Relaxed structures from a DFT study of the aqueous cleavage of the Si-C bond of Si(OSiH3)2(OH)-CH3 (a cluster model of a low-k organosilicate) by OH⁻; 3 further explicit waters

They can include metastable forms and fragments. Learned potentials proposed many of the starting structures.

The reactants' complex (1 C, 17 H, 7 O and 3 Si atoms, charge -1, singlet), relaxed in B3LYP-D4 in a continuum of water:
28
pbc="F F F"
O 0.001 -0.237 0.797
Si 1.123 0.661 0.095
O 1.444 0.105 -1.441
Si 0.76 -0.816 -2.614
O 0.584 2.222 -0.105
Si -0.807 3.075 -0.272
C 2.739 0.752 0.993
O -0.929 0.654 3.127
O -2.43 -0.43 -0.232
O 0.389 -2.84 0.99
O -2.096 -3.224 -0.266
H -0.573 0.321 2.252
H 1.551 -0.643 -3.856
H -0.642 -0.399 -2.869
H 0.769 -2.249 -2.229
H -1.672 2.912 0.924
H -0.455 4.508 -0.424
H -1.562 2.631 -1.471
H 3.463 1.379 0.448
H 2.601 1.182 1.998
H 3.174 -0.254 1.109
H -1.413 1.46 2.895
H -1.5 -0.319 0.135
H -2.386 -0.074 -1.132
H 0.285 -1.84 0.924
H 1.112 -3.055 0.382
H -2.32 -2.268 -0.32
H -1.211 -3.214 0.162

The products' complex (1 C, 17 H, 7 O and 3 Si atoms, charge -1, singlet), relaxed in B3LYP-D4 in a continuum of water:
28
pbc="F F F"
O -0.714 -0.631 1.94
Si 0.522 -0.413 0.878
O 1.881 -0.689 1.785
Si 3.395 -0.09 1.988
O 0.599 1.206 0.526
Si 0.877 2.278 -0.681
C -2.752 1.432 -0.685
O 0.459 -1.305 -0.428
O 2.499 -0.946 -2.088
O -3.038 -1.647 0.932
O -1.749 -2.288 -1.363
H -1.578 -0.958 1.583
H 4.141 -1.011 2.878
H 3.351 1.259 2.606
H 4.097 0.008 0.682
H 0.195 3.551 -0.345
H 0.365 1.778 -1.98
H 2.335 2.533 -0.809
H -2.403 1.602 0.343
H -2.666 2.365 -1.262
H -3.803 1.108 -0.666
H -2.137 0.652 -1.152
H 1.731 -1.089 -1.457
H 3.231 -0.662 -1.522
H -0.865 -1.924 -1.017
H -3.689 -0.957 0.734
H -2.672 -1.918 0.048
H -1.613 -3.242 -1.466

An intermediate (1 C, 17 H, 7 O and 3 Si atoms, charge -1, singlet), relaxed in B3LYP-D4 in a continuum of water:
28
pbc="F F F"
O -0.333 -0.876 1.019
Si -0.472 -0.112 -0.504
O 1.06 -1.048 -1.003
Si 1.516 -2.132 -2.12
O -1.747 0.911 0.149
Si -2.783 0.8 1.389
C -1.516 -0.93 -1.835
O 0.713 3.087 1.154
O 1.184 0.799 2.696
O 0.39 1.313 -0.875
O 3.067 -0.277 0.789
H 0.317 -1.593 0.991
H 1.334 -1.632 -3.513
H 0.766 -3.416 -2.014
H 2.961 -2.44 -1.939
H -3.834 1.843 1.228
H -3.474 -0.52 1.452
H -2.138 1.027 2.713
H -1.106 -0.717 -2.837
H -1.508 -2.026 -1.713
H -2.563 -0.594 -1.82
H -0.143 3.5 1.34
H 0.554 0.206 2.23
H 1.028 1.673 2.271
H 1.255 1.109 -1.259
H 0.547 2.493 0.376
H 2.531 0.124 1.504
H 2.394 -0.569 0.132
